Relaxed structures: Zn0.4375Cd0.5625Se/MgS0.5Se0.5 on InP(001)

Each layer is strained to the substrate's lattice, and an alloy is one quasirandom cell.

A superlattice of the two layers (Cd14Mg24S14Se34Zn10), relaxed in r2SCAN:
96
Lattice="8.3226 0 0 0 8.3226 0 0 0 34.7514" pbc="T T T"
Zn 0.022 0.023 0.602
Cd 4.154 0.06 0.642
Zn 0.026 4.134 0.602
Cd 4.131 4.096 0.669
Se 6.368 0.007 2.042
Se 1.967 0.103 2.117
Se 6.373 4.154 2.062
Se 1.942 4.052 2.16
Zn 2 2.053 3.616
Cd 2.027 6.259 3.633
Cd 6.302 2.068 3.675
Cd 6.309 6.255 3.654
Se 4.024 2.077 5.027
Se 0.127 1.962 5.207
Se 4.162 6.236 5.179
Se 0.012 6.354 5.337
Zn 0.035 0.035 6.749
Cd 4.104 0.047 6.737
Cd 0.036 4.117 6.722
Cd 4.095 4.104 6.734
Se 6.351 0.125 8.163
Se 1.951 0.002 8.298
Se 6.242 4.044 8.271
Se 2.05 4.161 8.405
Zn 2.011 2.055 9.698
Zn 6.315 2.055 9.689
Zn 2.004 6.268 9.702
Cd 6.315 6.275 9.687
Se 4.161 2.044 10.912
Se 4.043 6.263 11.035
Se 0.003 2.074 11.162
Se 0.117 6.245 11.282
Cd 4.105 4.11 12.542
Zn 0.036 0.036 12.598
Cd 4.096 0.039 12.605
Zn 0.032 4.121 12.596
Se 6.34 -0.001 13.978
Se 6.328 4.161 13.972
Se 1.958 0.118 14.142
Se 1.976 4.038 14.116
Zn 2.038 2.087 15.622
Cd 6.258 2.077 15.589
Cd 2.043 6.23 15.602
Cd 6.281 6.245 15.586
Se 0.087 2.076 17.121
Se 4.053 2.072 17.059
Se 4.17 6.254 17.17
Se 8.312 6.252 17.255
Mg 4.141 0.028 18.635
Mg 4.199 4.136 18.59
Mg 8.283 4.122 18.633
Mg 0.015 0.044 18.669
S 2.082 0.024 20.013
S 6.236 0.038 19.965
Se 2.087 4.141 20.049
S 6.235 4.127 19.987
Mg 6.291 6.252 21.269
Mg 6.239 2.074 21.363
Mg 2.032 6.32 21.392
Mg 2.086 2.004 21.461
S 4.193 2.055 22.742
S 8.293 2.055 22.731
Se 4.201 6.271 22.75
S 8.286 6.27 22.718
Mg 8.317 4.164 24.029
Mg 8.251 0.001 24.105
Mg 4.173 4.093 24.109
Mg 4.238 0.072 24.185
Se 2.062 0.024 25.547
S 6.268 0.025 25.558
Se 2.061 4.139 25.551
Se 6.269 4.14 25.565
Mg 6.238 6.314 26.939
Mg 6.306 2.01 27.01
Mg 2.095 6.246 27.012
Mg 2.029 2.078 27.083
S 8.302 2.054 28.44
Se 8.302 6.271 28.443
Se 4.194 2.054 28.484
Se 4.193 6.271 28.485
Mg 8.246 4.095 29.8
Mg 8.321 0.069 29.888
Mg 4.249 4.162 29.944
Mg 4.181 0.002 30.031
Se 2.029 4.141 31.243
S 2.033 0.021 31.276
S 6.31 0.015 31.309
S 6.308 4.146 31.298
Mg 6.389 6.239 32.621
Mg 1.96 6.294 32.625
Mg 2.037 2.03 32.689
Mg 6.306 2.083 32.662
S 4.175 2.083 33.867
Se 4.167 6.235 33.885
S 0.007 2.074 34.094
S 0.025 6.247 34.136
